Relaxed structures: P63/mmc PtSb(10-11) on Im-3m W(110)

3 cells of PtSb(10-11) on 12 of W(110), with [2-1-1-3] along [3-31]; the film is strained by +3.6% and −0.7% in the plane and −1.3% along its normal. The learned potential PET-MAD placed the film on the substrate, for up to three pairs of terminations. DFT then relaxed up to 6 Å on each side of the interface, with the rest of the substrate held and the rest of the film rigid, and the same atoms of each slab alone.

The interface (24 Pt, 24 Sb and 72 W atoms), relaxed in r2SCAN+rVV10:
120
Lattice="-4.5594 5.1584 0 -7.295 -10.3168 0 0 0 38.4" pbc="T T F"
W -6.382 -9.024 7.56
W -10.03 -6.445 7.56
W -7.294 -6.445 7.56
W -4.559 -6.445 7.56
W -8.206 -3.866 7.56
W -5.47 -3.866 7.56
W -2.735 -3.866 7.56
W -6.382 -1.287 7.56
W -3.647 -1.287 7.56
W -0.911 -1.287 7.56
W -4.559 1.292 7.56
W -1.823 1.292 7.56
W -7.294 -10.315 9.711
W -8.206 -7.736 9.711
W -5.47 -7.736 9.711
W -9.118 -5.157 9.711
W -6.382 -5.157 9.711
W -3.646 -5.157 9.711
W -7.294 -2.578 9.711
W -4.558 -2.578 9.711
W -1.822 -2.578 9.711
W -5.47 0.001 9.711
W -2.734 0.001 9.711
W -3.646 2.581 9.711
W -6.383 -9.027 11.939
W -10.031 -6.448 11.939
W -7.295 -6.448 11.939
W -4.559 -6.448 11.939
W -8.207 -3.869 11.939
W -5.471 -3.869 11.939
W -2.736 -3.869 11.939
W -6.383 -1.29 11.939
W -3.647 -1.29 11.939
W -0.912 -1.29 11.939
W -4.559 1.29 11.939
W -1.824 1.29 11.939
W -8.203 -7.739 14.162
W -9.108 -5.161 14.162
W -6.377 -5.154 14.188
W -10.017 -2.581 14.18
W -7.292 -2.579 14.19
W -4.563 -2.577 14.187
W -8.206 -0.003 14.188
W -5.474 -0.009 14.186
W -2.737 -0.009 14.172
W -6.387 2.572 14.178
W -3.649 2.57 14.172
W -4.557 5.155 14.16
W -10.026 -6.461 16.364
W -7.284 -6.448 16.394
W -10.931 -3.878 16.36
W -5.477 -3.884 16.448
W -2.744 -3.87 16.393
W -6.384 -1.29 16.45
W -3.655 -1.283 16.439
W -4.539 1.278 16.417
W -1.813 1.273 16.396
W -5.462 3.877 16.396
W -8.193 -3.874 16.456
W -9.123 -1.304 16.453
W -8.192 -7.738 18.531
W -6.344 2.578 18.518
W -9.144 -5.232 18.56
W -11.813 -5.13 18.577
W -10.072 -2.659 18.602
W -4.56 -2.598 18.624
W -8.193 0.003 18.637
W -5.502 0.033 18.636
W -3.616 2.567 18.588
W -6.381 -5.205 18.705
W -7.304 -2.57 18.701
W -2.714 0.027 18.709
Pt -5.055 3.7 20.65
Pt -4.702 -6.549 20.732
Pt -8.34 -4.107 20.716
Pt -2.785 -3.45 20.721
Pt -4.19 -1.069 20.765
Pt -8.354 -9.05 20.855
Sb -5.496 -3.882 21.163
Sb -7.436 -6.624 21.256
Sb -6.751 -0.753 21.4
Sb -3.783 1.502 21.41
Sb -10.581 -4.984 21.879
Sb -2.292 -1.462 22.532
Pt -9.467 -7.573 23.213
Pt -5.723 -5.839 23.232
Pt -6.067 1.179 23.264
Sb -9.185 -2.889 24.334
Sb -5.319 -1.136 24.522
Sb -1.282 0.651 24.523
Pt -10.518 -5.336 24.579
Sb -3.917 -4.585 24.818
Pt -6.554 -3.689 24.766
Sb -7.828 -6.114 24.915
Sb -4.383 2.464 24.923
Pt -2.888 -2.171 24.954
Pt -6.775 -8.392 26.183
Pt -7.383 -1.514 26.183
Pt -3.432 0.206 26.183
Sb -10.379 -5.459 27.509
Sb -6.428 -3.739 27.509
Sb -2.476 -2.02 27.509
Pt -7.691 -6.254 27.695
Pt -3.739 -4.534 27.695
Pt -4.347 2.343 27.695
Sb -5.016 -7.023 27.842
Sb -5.624 -0.145 27.842
Sb -1.672 1.574 27.842
Pt -8.617 -4.107 29.175
Pt -4.665 -2.387 29.175
Pt -0.714 -0.668 29.175
Pt -5.035 -6.981 30.435
Sb -7.641 -6.388 30.449
Sb -3.689 -4.668 30.449
Pt -5.643 -0.103 30.435
Pt -1.691 1.616 30.435
Sb -4.297 2.209 30.449
Sb -10.886 -4.266 30.829
Sb -6.935 -2.547 30.829
Sb -2.983 -0.827 30.829

The strained slab of P63/mmc PtSb(10-11) alone (24 Pt and 24 Sb atoms), relaxed in r2SCAN+rVV10:
48
Lattice="-4.5594 5.1584 0 -7.295 -10.3168 0 0 0 24" pbc="T T F"
Sb -7.1 -3.211 6.748
Sb -8.4 -0.537 7.476
Sb -4.332 0.946 7.475
Sb -7.524 -7.645 7.599
Pt -4.988 3.311 8.141
Pt -9.491 -2.875 8.154
Pt -5.943 -1.081 8.192
Pt -1.877 0.512 8.306
Sb -10.406 -5.303 8.35
Pt -7.742 -5.156 8.397
Pt -5.093 -3.623 8.376
Sb -3.019 -1.944 8.431
Pt -9.277 -7.435 9.734
Pt -5.991 1.187 9.705
Pt -5.462 -5.872 9.795
Sb -9.077 -2.94 10.841
Sb -5.25 -1.129 10.835
Sb -1.25 0.566 10.876
Pt -10.432 -5.337 11.08
Pt -6.358 -3.629 11.096
Pt -2.605 -1.925 11.092
Sb -7.659 -6.101 11.339
Sb -3.719 -4.453 11.268
Sb -4.307 2.488 11.294
Pt -6.74 -8.419 12.566
Pt -7.348 -1.541 12.566
Pt -3.397 0.179 12.566
Sb -10.344 -5.486 13.892
Sb -6.393 -3.767 13.892
Sb -2.441 -2.047 13.892
Pt -7.655 -6.281 14.078
Pt -3.704 -4.562 14.078
Pt -4.312 2.316 14.078
Sb -9.54 -1.892 14.225
Sb -5.588 -0.172 14.225
Sb -1.637 1.547 14.225
Pt -8.581 -4.134 15.558
Pt -4.63 -2.414 15.558
Pt -0.678 -0.695 15.558
Pt -4.999 -7.008 16.818
Sb -7.606 -6.415 16.833
Sb -3.654 -4.696 16.833
Pt -5.607 -0.131 16.818
Pt -1.656 1.589 16.818
Sb -4.262 2.182 16.833
Sb -10.851 -4.293 17.212
Sb -6.9 -2.574 17.212
Sb -2.948 -0.855 17.212

The interface (24 Pt, 24 Sb and 72 W atoms), relaxed in r2SCAN+rVV10:
120
Lattice="-4.5594 5.1584 0 -7.295 -10.3168 0 0 0 38.4" pbc="T T F"
W -6.382 -9.024 7.582
W -10.03 -6.445 7.582
W -7.294 -6.445 7.582
W -4.559 -6.445 7.582
W -8.206 -3.866 7.582
W -5.47 -3.866 7.582
W -2.735 -3.866 7.582
W -6.382 -1.287 7.582
W -3.647 -1.287 7.582
W -0.911 -1.287 7.582
W -4.559 1.292 7.582
W -1.823 1.292 7.582
W -7.294 -10.315 9.733
W -8.206 -7.736 9.733
W -5.47 -7.736 9.733
W -9.118 -5.157 9.733
W -6.382 -5.157 9.733
W -3.646 -5.157 9.733
W -7.294 -2.578 9.733
W -4.558 -2.578 9.733
W -1.822 -2.578 9.733
W -5.47 0.001 9.733
W -2.734 0.001 9.733
W -3.646 2.581 9.733
W -6.383 -9.027 11.961
W -10.031 -6.448 11.961
W -7.295 -6.448 11.961
W -4.559 -6.448 11.961
W -8.207 -3.869 11.961
W -5.471 -3.869 11.961
W -2.736 -3.869 11.961
W -6.383 -1.29 11.961
W -3.647 -1.29 11.961
W -0.912 -1.29 11.961
W -4.559 1.29 11.961
W -1.824 1.29 11.961
W -8.211 -7.74 14.201
W -5.474 -7.74 14.194
W -9.124 -5.162 14.2
W -6.387 -5.157 14.197
W -7.293 -2.583 14.197
W -4.556 -2.583 14.2
W -8.201 -0.001 14.195
W -5.465 -0.003 14.201
W -2.729 -0.008 14.203
W -6.382 2.578 14.2
W -3.644 2.575 14.202
W -4.558 5.153 14.207
W -6.397 -9.03 16.422
W -7.303 -6.445 16.423
W -4.569 -6.447 16.393
W -8.2 -3.864 16.435
W -5.467 -3.875 16.443
W -6.372 -1.304 16.425
W -7.292 1.289 16.428
W -4.542 1.288 16.417
W -1.834 1.284 16.446
W -5.459 3.847 16.445
W -10.014 -6.455 16.451
W -3.642 -1.307 16.455
W -5.479 -7.682 18.563
W -9.155 -5.16 18.631
W -7.307 -2.584 18.61
W -2.738 -0.051 18.641
W -8.186 -0.04 18.579
W -5.492 -0.001 18.581
W -4.562 5.151 18.607
W -8.191 -7.74 18.668
W -6.378 -5.144 18.658
W -4.54 -2.599 18.718
W -6.358 2.536 18.652
W -3.628 2.569 18.716
Sb -1.349 0.839 20.915
Pt -10.488 -5.672 21.014
Pt -6.528 -3.747 21.024
Sb -9.222 -3.163 21.031
Sb -5.42 -1.097 21.042
Sb -7.754 -6.248 21.084
Pt -2.859 -2 21.054
Sb -3.959 -4.448 21.204
Sb -4.786 2.457 21.22
Pt -3.525 0.29 22.565
Pt -6.827 -8.483 22.725
Pt -7.531 -1.606 22.665
Sb -10.471 -5.601 23.775
Sb -6.521 -3.854 23.811
Sb -2.631 -2.007 23.802
Pt -7.816 -6.314 24.027
Pt -3.806 -4.535 24.015
Pt -4.573 2.286 24.06
Sb -5.128 -7.045 24.314
Sb -5.756 -0.17 24.302
Sb -1.817 1.569 24.307
Pt -8.73 -4.186 25.472
Pt -4.788 -2.446 25.462
Pt -0.796 -0.696 25.463
Sb -7.766 -6.435 26.797
Sb -3.815 -4.716 26.797
Sb -4.423 2.162 26.797
Pt -9.637 -2.062 27.023
Pt -5.685 -0.343 27.023
Pt -1.734 1.376 27.023
Sb -10.908 -4.557 27.184
Sb -6.957 -2.838 27.184
Sb -3.006 -1.118 27.184
Pt -9.974 -6.777 28.439
Pt -6.023 -5.058 28.439
Pt -6.631 1.82 28.439
Sb -9.551 -2.217 29.724
Sb -5.6 -0.497 29.724
Sb -1.648 1.222 29.724
Pt -10.83 -4.657 29.908
Pt -6.879 -2.938 29.908
Pt -2.927 -1.218 29.908
Sb -8.239 -5.235 30.32
Sb -4.288 -3.516 30.32
Sb -4.896 3.362 30.32
Pt -7.29 -7.501 30.86
Pt -7.898 -0.623 30.86
Pt -3.946 1.096 30.86

The strained slab of P63/mmc PtSb(10-11) alone (24 Pt and 24 Sb atoms), relaxed in r2SCAN+rVV10:
48
Lattice="-4.5594 5.1584 0 -7.295 -10.3168 0 0 0 23.04" pbc="T T F"
Sb -9.148 -3.204 6.547
Sb -5.197 -1.484 6.547
Sb -1.245 0.235 6.547
Sb -7.849 -6.21 6.895
Sb -3.897 -4.491 6.894
Sb -4.505 2.387 6.895
Pt -10.452 -5.628 6.956
Pt -6.5 -3.909 6.956
Pt -2.549 -2.189 6.956
Pt -6.875 -8.464 8.196
Pt -7.483 -1.586 8.196
Pt -3.532 0.133 8.196
Sb -10.49 -5.522 9.549
Sb -6.538 -3.803 9.549
Sb -2.587 -2.083 9.549
Pt -7.831 -6.271 9.636
Pt -3.879 -4.552 9.636
Pt -4.487 2.326 9.636
Sb -5.13 -7.09 9.829
Sb -5.738 -0.212 9.829
Sb -1.786 1.507 9.829
Pt -8.712 -4.175 11.201
Pt -4.761 -2.456 11.201
Pt -0.809 -0.736 11.201
Sb -7.753 -6.442 12.45
Sb -3.802 -4.723 12.45
Sb -4.41 2.155 12.45
Pt -9.623 -2.069 12.676
Pt -5.672 -0.35 12.676
Pt -1.72 1.369 12.676
Sb -10.895 -4.564 12.837
Sb -6.944 -2.845 12.837
Sb -2.992 -1.125 12.837
Pt -9.961 -6.784 14.092
Pt -6.01 -5.065 14.092
Pt -6.618 1.813 14.092
Sb -9.538 -2.224 15.377
Sb -5.587 -0.504 15.377
Sb -1.635 1.215 15.377
Pt -10.817 -4.664 15.561
Pt -6.866 -2.945 15.561
Pt -2.914 -1.225 15.561
Sb -8.226 -5.242 15.973
Sb -4.274 -3.522 15.973
Sb -4.882 3.355 15.973
Pt -7.277 -7.508 16.513
Pt -7.885 -0.63 16.513
Pt -3.933 1.089 16.513
